Relaxed structures from a DFT study of an adatom of Ru on free-standing monolayer h-BN

They can include metastable forms and reference structures, such as a clean host or a free molecule. Learned potentials proposed many of the starting structures, and made any amorphous part.

A slab (B81N81Ru, charge +2), relaxed in r2SCAN+rVV10:
163
Lattice="22.4948 0 0 -11.2474 19.4811 0 0 0 16" pbc="T T F"
B -1.25 2.223 7.148
B -11.197 19.452 7.137
N -0.011 1.437 7.24
N -1.25 3.628 7.196
B -9.981 17.294 7.236
B -7.487 17.31 7.247
N -9.98 18.75 7.177
N 7.481 18.75 7.203
N 9.998 18.773 7.243
B -8.72 19.478 7.234
B 8.697 19.452 7.151
B 5.014 0.003 7.275
B 7.505 0.003 7.295
B 9.998 0.002 7.311
B 12.491 0.003 7.317
B 14.982 0.003 7.31
N 2.501 1.443 7.291
N 5.002 1.445 7.292
N 7.5 1.445 7.306
N 9.998 1.445 7.32
N 12.496 1.445 7.328
N 14.994 1.445 7.326
N 17.495 1.443 7.322
N 20.007 1.437 7.252
B 1.291 2.188 7.302
B 3.77 2.173 7.299
B 6.259 2.169 7.305
B 8.751 2.168 7.318
B 11.244 2.168 7.329
B 13.737 2.169 7.333
B 16.226 2.173 7.331
B 18.705 2.189 7.323
N 1.251 3.609 7.301
N 3.752 3.609 7.315
N 6.251 3.609 7.319
N 8.749 3.609 7.327
N 11.247 3.609 7.336
N 13.745 3.609 7.342
N 16.244 3.609 7.342
N 18.745 3.609 7.319
B 2.517 4.343 7.307
B 5.011 4.336 7.32
B 7.504 4.333 7.326
B 9.998 4.332 7.334
B 12.491 4.333 7.341
B 14.985 4.336 7.343
B 17.479 4.343 7.328
B -2.511 4.355 7.261
B 0.012 4.355 7.253
N -2.502 5.776 7.28
N 0.003 5.776 7.274
N 2.503 5.774 7.306
N 5.001 5.773 7.324
N 7.5 5.773 7.332
N 9.998 5.773 7.339
N 12.496 5.773 7.343
N 14.994 5.773 7.34
N 17.493 5.774 7.321
B -1.25 6.507 7.274
B 1.26 6.506 7.295
B 3.758 6.5 7.316
B 6.255 6.497 7.329
B 8.75 6.495 7.336
B 11.246 6.495 7.341
B 13.741 6.497 7.34
B 16.237 6.5 7.329
B 18.736 6.506 7.303
N -3.751 7.938 7.305
N -1.25 7.937 7.287
N 1.252 7.938 7.301
N 3.752 7.937 7.318
N 6.25 7.937 7.33
N 8.749 7.936 7.337
N 11.247 7.936 7.339
N 13.745 7.937 7.335
N 16.244 7.937 7.323
B -2.502 8.664 7.295
B 0.003 8.664 7.295
B 2.505 8.663 7.31
B 5.003 8.659 7.324
B 7.501 8.657 7.333
B 9.998 8.656 7.337
B 12.495 8.657 7.334
B 14.992 8.66 7.326
B 17.491 8.663 7.312
N -5 10.101 7.307
N -2.5 10.101 7.298
N 0.001 10.101 7.3
N 2.501 10.101 7.312
N 5 10.101 7.324
N 7.499 10.1 7.332
N 9.998 10.1 7.334
N 12.497 10.1 7.328
N 14.995 10.101 7.318
B -3.751 10.824 7.3
B -1.25 10.825 7.298
B 1.252 10.824 7.306
B 3.751 10.822 7.318
B 6.25 10.818 7.327
B 8.748 10.816 7.332
B 11.247 10.816 7.328
B 13.746 10.818 7.318
B 16.245 10.822 7.307
N -6.249 12.265 7.298
N -3.75 12.266 7.296
N -1.25 12.265 7.299
N 1.251 12.266 7.307
N 3.75 12.265 7.315
N 6.249 12.264 7.323
N 8.749 12.263 7.329
N 11.247 12.263 7.322
N 13.746 12.264 7.307
B -4.999 12.985 7.291
B -2.499 12.987 7.295
B 0 12.987 7.302
B 2.5 12.985 7.309
B 4.998 12.981 7.316
B 7.497 12.976 7.322
B 9.998 12.974 7.325
B 12.498 12.976 7.308
B 14.998 12.981 7.295
N -7.498 14.428 7.281
N -5 14.43 7.282
N -2.5 14.431 7.292
N 0.001 14.431 7.301
N 2.5 14.43 7.306
N 4.999 14.428 7.309
N 7.499 14.427 7.314
N 9.998 14.428 7.321
N 12.497 14.427 7.295
B -6.245 15.147 7.273
B 3.746 15.147 7.302
B 6.244 15.138 7.303
B 8.745 15.13 7.314
B 11.251 15.13 7.303
B 13.752 15.137 7.276
B -3.748 15.151 7.284
B -1.25 15.152 7.297
B 1.248 15.151 7.303
N -8.746 16.59 7.251
N -6.248 16.595 7.261
N -3.749 16.596 7.283
N -1.25 16.596 7.299
N 1.25 16.596 7.304
N 3.749 16.595 7.295
N 6.247 16.59 7.283
N 8.748 16.594 7.308
N 11.248 16.594 7.295
B -4.993 17.316 7.273
B -2.497 17.318 7.293
B -0.002 17.318 7.305
B 2.494 17.316 7.303
B 4.988 17.31 7.283
B 7.482 17.294 7.26
B 9.998 17.269 7.306
N -7.493 18.76 7.25
N -4.997 18.761 7.28
N -2.499 18.761 7.3
N -0.001 18.761 7.312
N 2.497 18.761 7.312
N 4.994 18.76 7.288
B 6.22 19.479 7.267
Ru 21.253 0.719 8.863

A slab (B81N81Ru, charge +2, net moment 4 μB), relaxed in r2SCAN+rVV10:
163
Lattice="22.4948 0 0 -11.2474 19.4811 0 0 0 16" pbc="T T F"
B 7.5 0.001 6.95
B 9.998 0.002 6.937
B 12.495 0.001 6.945
N 9.998 1.444 6.943
B 8.75 2.165 6.949
B 11.245 2.166 6.947
N 8.748 3.609 6.95
N 11.247 3.609 6.949
B 9.998 4.331 6.946
N 7.499 5.773 6.949
N 9.997 5.773 6.944
B 6.251 6.496 6.949
B 8.749 6.494 6.943
B 11.245 6.495 6.944
N -3.75 7.938 6.945
N -1.25 7.936 6.938
N 1.251 7.938 6.94
N 3.75 7.938 6.941
N 6.249 7.938 6.939
N 8.748 7.937 6.939
N 11.247 7.937 6.941
N 13.746 7.938 6.943
N 16.245 7.938 6.946
B -5 8.661 6.938
B -2.5 8.659 6.933
B 0 8.66 6.93
B 2.502 8.661 6.933
B 5.001 8.659 6.935
B 7.498 8.659 6.937
B 9.998 8.659 6.939
B 12.497 8.658 6.94
B 14.994 8.66 6.94
N -4.999 10.102 6.927
N -2.5 10.101 6.919
N 0 10.101 6.917
N 2.5 10.102 6.921
N 4.999 10.102 6.928
N 7.498 10.101 6.936
N 9.998 10.101 6.942
N 12.497 10.101 6.941
N 14.996 10.102 6.935
B -6.249 10.822 6.929
B -3.75 10.823 6.919
B -1.249 10.824 6.913
B 1.25 10.822 6.914
B 3.749 10.823 6.921
B 6.249 10.823 6.932
B 8.748 10.82 6.943
B 11.246 10.821 6.946
B 13.747 10.823 6.939
N -6.248 12.266 6.929
N -3.749 12.266 6.915
N -1.25 12.266 6.908
N 1.25 12.266 6.909
N 3.749 12.266 6.92
N 6.249 12.265 6.937
N 13.747 12.265 6.946
B -7.498 12.986 6.941
B -4.998 12.988 6.923
B -2.499 12.986 6.91
B -0.001 12.988 6.907
B 2.5 12.988 6.914
B 4.999 12.985 6.93
N -4.999 14.431 6.927
N -2.499 14.431 6.913
N 0 14.431 6.909
N 2.5 14.431 6.918
N 4.999 14.43 6.939
B -6.247 15.15 6.944
B -3.749 15.152 6.922
B -1.249 15.153 6.912
B 1.25 15.151 6.915
B 3.747 15.151 6.931
N -3.749 16.595 6.931
N -1.25 16.595 6.919
N 1.25 16.596 6.923
N 3.749 16.596 6.941
B -4.996 17.317 6.947
B -2.498 17.316 6.928
B -0.001 17.317 6.924
B 2.498 17.318 6.937
N -2.499 18.76 6.937
N 0 18.76 6.934
B 2.515 -0.001 7.031
B 5.006 0.001 6.983
B 14.989 0.002 6.973
B 17.481 0.002 7.015
N 5.001 1.444 6.992
N 7.5 1.444 6.956
N 12.496 1.444 6.952
N 14.994 1.445 6.985
B 3.76 2.17 7.019
B 6.254 2.168 6.972
B 13.742 2.168 6.968
B 16.235 2.17 7.014
N -1.25 3.615 7.008
N 1.252 3.61 7.04
N 3.752 3.609 7.008
N 6.25 3.609 6.97
N 13.745 3.609 6.969
N 16.243 3.61 7.009
N 18.742 3.61 7.046
B -2.508 4.342 7.008
B 0.008 4.342 7.004
B 2.51 4.337 7.007
B 5.005 4.332 6.979
B 7.5 4.332 6.955
B 12.495 4.33 6.955
B 14.99 4.333 6.98
B 17.486 4.337 7.011
N -2.501 5.774 6.978
N 0.001 5.774 6.975
N 2.501 5.774 6.976
N 5.001 5.774 6.963
N 12.496 5.773 6.95
N 14.994 5.774 6.966
N 17.494 5.774 6.98
B -3.754 6.499 6.967
B -1.25 6.499 6.96
B 1.254 6.498 6.963
B 3.753 6.498 6.959
B 13.745 6.496 6.952
B 16.242 6.497 6.963
N 8.748 12.265 6.955
N 11.247 12.265 6.959
B 7.497 12.983 6.952
B 9.998 12.982 6.969
B 12.498 12.982 6.961
N -7.498 14.429 6.952
N 7.498 14.429 6.97
N 9.998 14.429 6.997
N 12.498 14.429 6.982
B -8.745 15.146 6.975
B 6.247 15.147 6.96
B 8.747 15.14 6.999
B 11.248 15.141 7.007
N -8.746 16.593 6.993
N -6.248 16.595 6.955
N 6.248 16.594 6.974
N 8.747 16.593 7.034
N 11.248 16.593 7.048
B -9.989 17.305 7.024
B -7.494 17.314 6.98
B 4.994 17.314 6.963
B 7.49 17.305 7.004
N -9.987 18.754 7.04
N -7.495 18.76 6.998
N -4.997 18.76 6.959
N 2.498 18.761 6.95
N 4.996 18.761 6.984
N 7.49 18.757 7.016
N -0.001 1.446 7.138
N 2.502 1.444 7.059
N 17.492 1.445 7.05
N 19.994 1.445 7.145
B -1.25 2.195 7.053
B 1.275 2.18 7.085
B 18.72 2.18 7.086
B 9.997 17.288 7.074
N 9.996 18.761 7.124
B -11.221 19.466 7.088
B 8.721 19.467 7.061
Ru 21.309 0.677 9.093

A slab (B81N81Ru, charge +2, net moment 2 μB), relaxed in r2SCAN+rVV10:
163
Lattice="22.4948 0 0 -11.2474 19.4811 0 0 0 16" pbc="T T F"
B 7.5 0 6.941
B 9.997 0 6.936
B 12.494 0 6.945
N 7.498 1.443 6.943
N 9.996 1.443 6.937
N 12.495 1.443 6.948
B 8.748 2.165 6.938
B 11.245 2.165 6.941
N 8.747 3.607 6.938
N 11.245 3.607 6.941
B 7.499 4.33 6.941
B 9.996 4.329 6.937
B 12.493 4.33 6.948
N 7.498 5.772 6.938
N 9.996 5.772 6.936
N 12.495 5.772 6.945
B 6.249 6.494 6.941
B 8.747 6.493 6.936
B 11.245 6.493 6.939
B 13.743 6.494 6.949
N -1.251 7.937 6.945
N 1.249 7.937 6.944
N 3.749 7.937 6.941
N 6.248 7.936 6.938
N 8.747 7.936 6.937
N 11.246 7.936 6.939
N 13.745 7.936 6.943
N 16.244 7.937 6.948
B -2.501 8.66 6.942
B 0 8.659 6.939
B 2.5 8.659 6.938
B 4.999 8.658 6.938
B 7.498 8.657 6.938
B 9.996 8.657 6.94
B 12.495 8.657 6.941
B 14.994 8.658 6.943
B 17.493 8.659 6.944
N -5 10.101 6.937
N -2.501 10.101 6.934
N -0.001 10.101 6.932
N 2.499 10.101 6.934
N 4.998 10.1 6.938
N 7.497 10.1 6.943
N 9.996 10.099 6.947
N 12.496 10.1 6.945
N 14.995 10.1 6.94
B -6.25 10.822 6.938
B -3.751 10.823 6.933
B -1.251 10.823 6.93
B 1.249 10.823 6.931
B 3.748 10.822 6.936
B 6.247 10.821 6.943
B 13.746 10.821 6.945
N -6.249 12.265 6.939
N -3.75 12.265 6.931
N -1.251 12.265 6.928
N 1.249 12.265 6.931
N 3.748 12.265 6.938
B -5 12.986 6.934
B -2.5 12.987 6.928
B -0.001 12.987 6.929
B 2.498 12.986 6.934
B 4.997 12.984 6.946
B 14.996 12.984 6.948
N -5 14.429 6.937
N -2.5 14.43 6.929
N -0.001 14.43 6.93
N 2.499 14.43 6.937
B -6.248 15.149 6.947
B 3.747 15.15 6.945
B -3.75 15.151 6.933
B -1.251 15.151 6.929
B 1.249 15.151 6.934
N -3.75 16.594 6.935
N -1.25 16.594 6.932
N 1.249 16.595 6.937
N 3.748 16.595 6.95
B -4.998 17.315 6.944
B -2.5 17.316 6.933
B -0.001 17.316 6.935
B 2.497 17.316 6.945
N -4.998 18.759 6.949
N -2.5 18.759 6.936
N -0.001 18.759 6.938
B 5.004 0 6.965
B 14.989 0.001 6.968
B 17.48 0.001 6.998
N 2.5 1.443 7.027
N 5 1.443 6.969
N 14.993 1.444 6.977
N 17.491 1.444 7.033
B -1.25 2.195 7.05
B 3.758 2.168 6.992
B 6.252 2.166 6.953
B 13.741 2.166 6.961
B 16.234 2.169 7.002
N -1.252 3.617 7.005
N 1.25 3.609 7.02
N 3.75 3.608 6.984
N 6.249 3.608 6.951
N 13.744 3.608 6.961
N 16.242 3.609 6.999
N 18.742 3.61 7.04
B -2.508 4.342 7.006
B 0.005 4.341 6.994
B 2.507 4.335 6.988
B 5.003 4.331 6.96
B 14.989 4.332 6.973
B 17.485 4.336 7.005
N -2.503 5.774 6.978
N 0 5.774 6.97
N 2.5 5.773 6.964
N 4.999 5.772 6.95
N 14.993 5.773 6.962
N 17.492 5.773 6.979
B -1.251 6.498 6.961
B 1.253 6.498 6.958
B 3.752 6.496 6.95
B 16.241 6.496 6.962
B 18.74 6.498 6.969
N -3.751 7.937 6.951
B 8.747 10.819 6.95
B 11.246 10.819 6.951
N 6.247 12.264 6.95
N 8.747 12.263 6.964
N 11.246 12.263 6.966
N 13.746 12.264 6.952
B 7.497 12.981 6.963
B 9.997 12.98 6.977
B 12.497 12.982 6.967
N -7.499 14.428 6.956
N 4.998 14.429 6.953
N 7.497 14.427 6.978
N 9.997 14.426 7.003
N 12.496 14.427 6.985
B 6.246 15.145 6.969
B 8.746 15.139 7.004
B 11.248 15.139 7.011
B 13.748 15.145 6.976
N -8.747 16.591 6.987
N -6.249 16.594 6.952
N 6.247 16.592 6.976
N 8.746 16.591 7.033
N 11.247 16.591 7.047
B -9.99 17.303 7.016
B -7.495 17.313 6.97
B 4.994 17.314 6.964
B 7.491 17.303 6.997
N -9.989 18.752 7.019
N -7.496 18.759 6.979
N 2.497 18.76 6.952
N 4.996 18.76 6.976
N 7.491 18.756 6.994
B -8.735 19.479 7.005
B 8.721 19.466 7.033
N -0.003 1.443 7.098
N 19.992 1.442 7.126
B 1.273 2.178 7.053
B 18.72 2.179 7.072
B 9.997 17.287 7.074
N 9.995 18.758 7.124
B -11.221 19.466 7.066
Ru 21.299 0.712 9.072

A slab (B81N81Ru, net moment 2 μB), relaxed in r2SCAN+rVV10:
163
Lattice="22.4948 0 0 -11.2474 19.4811 0 0 0 16" pbc="T T F"
N 0.011 1.45 7.073
N 19.984 1.45 7.081
B 1.263 2.172 7.146
B 9.998 17.302 7.141
N 9.997 18.747 7.073
B 5.004 -0.001 7.193
B 7.5 0 7.21
B 9.998 0 7.216
B 12.495 0 7.215
B 14.992 -0.001 7.203
N 2.506 1.443 7.167
N 5.003 1.443 7.2
N 7.5 1.443 7.215
N 9.998 1.443 7.22
N 12.496 1.443 7.218
N 14.993 1.443 7.208
N 17.49 1.443 7.179
B -1.25 2.182 7.165
B 3.753 2.165 7.19
B 6.251 2.165 7.211
B 8.749 2.165 7.22
B 11.247 2.165 7.221
B 13.745 2.165 7.215
B 16.242 2.165 7.197
B 18.733 2.172 7.154
N -1.25 3.628 7.163
N 1.252 3.613 7.171
N 3.751 3.609 7.2
N 6.25 3.608 7.217
N 8.749 3.608 7.222
N 11.247 3.608 7.222
N 13.746 3.608 7.218
N 16.244 3.609 7.203
N 18.743 3.613 7.175
B -2.499 4.338 7.174
B 0 4.338 7.172
B 2.502 4.333 7.192
B 5 4.33 7.212
B 7.499 4.33 7.221
B 9.998 4.33 7.223
B 12.496 4.33 7.22
B 14.995 4.33 7.212
B 17.494 4.333 7.194
N -2.501 5.78 7.187
N 0.002 5.78 7.187
N 2.501 5.776 7.203
N 5 5.773 7.216
N 7.499 5.773 7.222
N 9.998 5.772 7.222
N 12.497 5.773 7.22
N 14.996 5.773 7.214
N 17.494 5.776 7.202
B -3.751 6.498 7.197
B -1.25 6.499 7.191
B 1.251 6.498 7.198
B 3.751 6.496 7.212
B 6.249 6.494 7.219
B 8.748 6.494 7.221
B 11.247 6.494 7.22
B 13.746 6.494 7.217
B 16.245 6.496 7.209
N -3.75 7.941 7.202
N -1.25 7.941 7.199
N 1.251 7.94 7.205
N 3.75 7.938 7.214
N 6.249 7.937 7.219
N 8.748 7.937 7.219
N 11.247 7.937 7.217
N 13.746 7.937 7.215
N 16.246 7.938 7.21
B -5 8.66 7.206
B -2.5 8.661 7.201
B 0.001 8.661 7.203
B 2.501 8.66 7.21
B 5 8.659 7.216
B 7.499 8.658 7.217
B 9.998 8.658 7.216
B 12.497 8.658 7.214
B 14.996 8.659 7.211
N -4.999 10.103 7.205
N -2.499 10.103 7.203
N 0 10.103 7.205
N 2.5 10.103 7.21
N 4.999 10.101 7.214
N 7.498 10.101 7.214
N 9.998 10.101 7.211
N 12.497 10.101 7.21
N 14.997 10.101 7.208
B -6.249 10.823 7.205
B -3.749 10.824 7.203
B -1.25 10.824 7.204
B 1.25 10.824 7.208
B 3.749 10.823 7.211
B 6.249 10.822 7.212
B 8.748 10.822 7.21
B 11.248 10.822 7.207
B 13.747 10.822 7.206
N -6.248 12.265 7.201
N -3.749 12.266 7.202
N -1.25 12.267 7.205
N 1.249 12.266 7.208
N 3.748 12.265 7.209
N 6.248 12.265 7.207
N 8.748 12.265 7.203
N 11.248 12.265 7.201
N 13.748 12.265 7.2
B -7.497 12.986 7.198
B -4.998 12.987 7.201
B -2.499 12.988 7.203
B 0 12.988 7.206
B 2.499 12.987 7.208
B 4.998 12.986 7.206
B 7.498 12.985 7.202
B 9.998 12.986 7.197
B 12.498 12.985 7.196
N -7.495 14.428 7.191
N -4.997 14.429 7.199
N -2.499 14.43 7.204
N 0 14.43 7.207
N 2.498 14.429 7.207
N 4.996 14.428 7.202
N 7.496 14.427 7.194
N 9.998 14.428 7.185
N 12.499 14.427 7.186
B -8.745 15.148 7.183
B 6.246 15.148 7.193
B 8.746 15.148 7.182
B 11.249 15.148 7.177
B -6.246 15.15 7.193
B -3.748 15.151 7.202
B -1.25 15.152 7.206
B 1.249 15.151 7.208
B 3.747 15.15 7.204
N -8.742 16.59 7.173
N -6.245 16.593 7.191
N -3.747 16.594 7.203
N -1.25 16.595 7.209
N 1.248 16.594 7.21
N 3.746 16.593 7.203
N 6.243 16.59 7.186
N 8.745 16.59 7.165
N 11.251 16.59 7.158
B -9.99 17.312 7.159
B -7.493 17.314 7.18
B -4.996 17.316 7.198
B -2.498 17.316 7.208
B -0.001 17.316 7.211
B 2.497 17.316 7.207
B 4.995 17.314 7.194
B 7.491 17.312 7.171
N -9.98 18.749 7.151
N 7.481 18.749 7.167
N -7.49 18.757 7.178
N -4.995 18.759 7.201
N -2.498 18.759 7.212
N -0.001 18.759 7.215
N 2.496 18.759 7.21
N 4.991 18.757 7.192
B -11.233 19.473 7.159
B -8.74 19.476 7.163
B 6.241 19.477 7.178
B 8.734 19.473 7.168
Ru 21.254 0.719 8.927

A slab (B81N81Ru, net moment 4 μB), relaxed in r2SCAN+rVV10:
163
Lattice="22.4948 0 0 -11.2474 19.4811 0 0 0 16" pbc="T T F"
B 0.009 0.008 6.848
B 2.504 0.002 6.822
B 5.001 0.001 6.818
B 7.5 0 6.82
B 9.998 0 6.82
B 12.496 0 6.82
B 14.995 0.001 6.818
B 17.492 0.002 6.822
B 19.987 0.008 6.848
N 0.002 1.446 6.838
N 2.501 1.444 6.825
N 5 1.444 6.821
N 7.499 1.443 6.821
N 9.998 1.443 6.821
N 12.497 1.443 6.821
N 14.996 1.444 6.821
N 17.494 1.444 6.825
N 19.994 1.446 6.838
B -1.25 2.167 6.84
B 1.253 2.167 6.832
B 3.751 2.166 6.824
B 6.25 2.165 6.822
B 8.749 2.165 6.822
B 11.247 2.165 6.822
B 13.746 2.165 6.822
B 16.245 2.166 6.824
B 18.743 2.167 6.831
N -1.25 3.608 6.836
N 1.251 3.609 6.831
N 3.75 3.608 6.826
N 6.249 3.608 6.824
N 8.748 3.608 6.824
N 11.247 3.608 6.824
N 13.746 3.608 6.824
N 16.246 3.608 6.825
N 18.745 3.609 6.83
B -2.5 4.33 6.833
B 0.001 4.33 6.833
B 2.501 4.33 6.828
B 5 4.33 6.825
B 7.499 4.329 6.825
B 9.998 4.329 6.825
B 12.497 4.329 6.824
B 14.996 4.33 6.825
B 17.495 4.33 6.828
N -2.499 5.772 6.83
N 0 5.772 6.83
N 2.5 5.773 6.828
N 4.999 5.772 6.826
N 7.499 5.772 6.826
N 9.998 5.772 6.826
N 12.497 5.772 6.826
N 14.996 5.772 6.826
N 17.496 5.773 6.828
B -3.749 6.494 6.829
B -1.249 6.494 6.83
B 1.25 6.494 6.829
B 3.75 6.494 6.827
B 6.249 6.494 6.827
B 8.748 6.494 6.827
B 11.248 6.494 6.827
B 13.747 6.494 6.826
B 16.246 6.494 6.827
N -3.749 7.937 6.827
N -1.249 7.937 6.828
N 1.25 7.937 6.827
N 3.749 7.937 6.827
N 6.249 7.937 6.827
N 8.748 7.936 6.829
N 11.248 7.936 6.828
N 13.747 7.937 6.827
N 16.247 7.937 6.827
B -4.999 8.658 6.827
B -2.499 8.658 6.827
B 0 8.658 6.827
B 2.5 8.658 6.827
B 4.999 8.658 6.827
B 7.499 8.658 6.829
B 9.998 8.658 6.83
B 12.497 8.658 6.829
B 14.997 8.658 6.827
N -4.998 10.101 6.825
N -2.499 10.101 6.825
N 0 10.101 6.825
N 2.499 10.101 6.825
N 4.999 10.101 6.827
N 7.498 10.101 6.83
N 9.998 10.101 6.833
N 12.498 10.101 6.83
N 14.997 10.101 6.827
B -6.248 10.822 6.825
B -3.749 10.822 6.825
B -1.249 10.823 6.825
B 1.25 10.822 6.825
B 3.749 10.822 6.826
B 6.248 10.821 6.829
B 8.748 10.822 6.834
B 11.248 10.822 6.834
B 13.748 10.821 6.828
N -6.248 12.265 6.824
N -3.749 12.265 6.823
N -1.249 12.265 6.823
N 1.25 12.265 6.823
N 3.749 12.265 6.824
N 6.248 12.264 6.828
N 8.748 12.265 6.837
N 11.248 12.265 6.837
N 13.748 12.264 6.827
B -7.497 12.986 6.824
B -4.998 12.987 6.822
B -2.499 12.987 6.822
B 0 12.987 6.823
B 2.499 12.987 6.823
B 4.998 12.986 6.825
B 7.497 12.984 6.833
B 9.998 12.985 6.843
B 12.499 12.984 6.832
N -7.496 14.429 6.821
N -4.998 14.43 6.82
N -2.499 14.43 6.821
N 0 14.43 6.821
N 2.499 14.43 6.82
N 4.997 14.429 6.822
N 7.496 14.427 6.831
N 9.998 14.429 6.85
N 12.5 14.427 6.83
B 8.744 15.144 6.847
B 11.252 15.144 6.846
B -8.745 15.15 6.823
B -6.247 15.151 6.819
B -3.748 15.152 6.82
B -1.249 15.152 6.821
B 1.249 15.152 6.82
B 3.748 15.151 6.82
B 6.246 15.15 6.825
N -8.743 16.594 6.817
N -6.246 16.595 6.816
N -3.748 16.595 6.818
N -1.249 16.595 6.82
N 1.249 16.595 6.819
N 3.747 16.595 6.816
N 6.244 16.594 6.818
B -9.988 17.317 6.831
B -7.494 17.317 6.816
B -4.997 17.317 6.817
B -2.499 17.317 6.819
B 0 17.317 6.82
B 2.498 17.317 6.818
B 4.995 17.317 6.816
B 7.489 17.317 6.832
N -9.993 18.761 6.825
N -7.496 18.76 6.816
N -4.997 18.76 6.817
N -2.499 18.76 6.82
N 0 18.76 6.82
N 2.498 18.76 6.818
N 4.997 18.76 6.816
N 7.495 18.761 6.825
N 8.737 16.589 6.852
N 11.259 16.59 6.85
B 9.998 17.311 6.914
N 9.998 18.77 6.866
Ru 9.995 17.6 9.184

A slab (B81N81Ru, charge +1, net moment 3 μB), relaxed in r2SCAN+rVV10:
163
Lattice="22.4948 0 0 -11.2474 19.4811 0 0 0 16" pbc="T T F"
B 2.515 -0.002 7.006
B 5.007 0.001 6.987
B 7.502 0.001 6.973
B 9.998 0.001 6.968
B 12.494 0.002 6.971
B 14.988 0.002 6.982
B 17.48 0.001 6.995
N 2.502 1.443 7.031
N 5.001 1.444 6.994
N 7.499 1.444 6.978
N 9.998 1.444 6.973
N 12.496 1.444 6.978
N 14.994 1.445 6.994
N 17.493 1.444 7.032
B -1.248 2.197 7.042
B 3.761 2.17 7.01
B 6.255 2.167 6.986
B 8.75 2.167 6.975
B 11.245 2.167 6.976
B 13.74 2.168 6.987
B 16.233 2.171 7.014
N -1.25 3.619 7.007
N 1.251 3.609 7.031
N 3.751 3.609 7.009
N 6.25 3.609 6.988
N 8.748 3.608 6.978
N 11.247 3.609 6.98
N 13.745 3.609 6.993
N 16.244 3.609 7.02
N 18.743 3.61 7.048
B -2.507 4.344 7.017
B 0.006 4.344 7.006
B 2.51 4.337 7.01
B 5.006 4.333 6.994
B 7.502 4.331 6.982
B 9.998 4.331 6.979
B 12.493 4.332 6.986
B 14.989 4.334 7.003
B 17.485 4.338 7.024
N -2.501 5.775 7.001
N 0.002 5.775 6.993
N 2.501 5.773 6.994
N 5 5.773 6.988
N 7.499 5.773 6.981
N 9.998 5.773 6.98
N 12.496 5.773 6.986
N 14.995 5.773 6.998
N 17.494 5.774 7.007
B -3.755 6.501 6.998
B -1.25 6.501 6.988
B 1.255 6.5 6.988
B 3.755 6.498 6.986
B 6.252 6.495 6.982
B 8.749 6.494 6.98
B 11.246 6.494 6.983
B 13.743 6.496 6.989
B 16.241 6.498 6.997
N -3.75 7.938 6.986
N -1.25 7.937 6.978
N 1.251 7.938 6.978
N 3.75 7.937 6.978
N 6.249 7.937 6.979
N 8.748 7.936 6.98
N 11.247 7.937 6.983
N 13.746 7.937 6.986
N 16.245 7.937 6.988
B -5.002 8.661 6.983
B -2.501 8.662 6.977
B 0.001 8.662 6.973
B 2.502 8.661 6.974
B 5.001 8.659 6.976
B 7.5 8.657 6.979
B 9.998 8.657 6.982
B 12.496 8.657 6.984
B 14.994 8.659 6.985
N -4.999 10.101 6.976
N -2.5 10.101 6.97
N 0.001 10.101 6.967
N 2.5 10.101 6.969
N 5 10.101 6.973
N 7.499 10.1 6.98
N 9.998 10.1 6.986
N 12.497 10.1 6.986
N 14.996 10.101 6.982
B -6.249 10.822 6.977
B -3.75 10.824 6.971
B -1.249 10.824 6.965
B 1.251 10.824 6.965
B 3.75 10.822 6.969
B 6.249 10.82 6.976
B 8.748 10.818 6.985
B 11.247 10.818 6.989
B 13.746 10.82 6.984
N -6.249 12.265 6.976
N -3.749 12.266 6.967
N -1.249 12.266 6.962
N 1.251 12.266 6.962
N 3.75 12.265 6.967
N 6.249 12.264 6.978
N 8.748 12.264 6.992
N 11.247 12.264 6.997
N 13.747 12.264 6.987
B -7.497 12.984 6.982
B -4.998 12.986 6.97
B -2.499 12.988 6.963
B 0 12.988 6.96
B 2.5 12.987 6.962
B 4.999 12.984 6.971
B 7.498 12.98 6.987
B 9.998 12.979 7.002
B 12.498 12.98 6.996
N -7.498 14.429 6.985
N -4.999 14.43 6.97
N -2.499 14.431 6.962
N 0.001 14.431 6.959
N 2.501 14.431 6.961
N 5 14.429 6.972
N 7.499 14.428 6.993
N 9.998 14.427 7.019
N 12.497 14.428 7.006
B -8.745 15.144 6.997
B -6.246 15.149 6.976
B 3.748 15.15 6.965
B 6.246 15.144 6.982
B 8.747 15.138 7.014
B 11.25 15.138 7.023
B -3.748 15.151 6.965
B -1.249 15.152 6.96
B 1.249 15.152 6.959
N -8.746 16.592 7
N -6.248 16.595 6.977
N -3.749 16.595 6.966
N -1.249 16.596 6.961
N 1.251 16.596 6.961
N 3.75 16.596 6.965
N 6.249 16.593 6.981
N 8.748 16.592 7.032
N 11.248 16.592 7.047
B -9.989 17.303 7.016
B -7.492 17.313 6.987
B -4.995 17.316 6.972
B -2.498 17.317 6.964
B -0.001 17.317 6.962
B 2.497 17.317 6.964
B 4.994 17.314 6.972
B 7.491 17.302 6.994
N -9.988 18.753 7.008
N -7.495 18.76 6.992
N -4.997 18.76 6.977
N -2.499 18.76 6.968
N 0 18.761 6.966
N 2.499 18.761 6.972
N 4.997 18.761 6.981
N 7.493 18.756 6.982
B -11.219 19.466 7.044
B 8.721 19.466 7.014
N -0.001 1.443 7.079
N 19.994 1.443 7.108
B 1.275 2.179 7.052
B 18.72 2.18 7.069
B 9.998 17.286 7.067
N 9.996 18.759 7.106
Ru 21.279 0.74 9.041
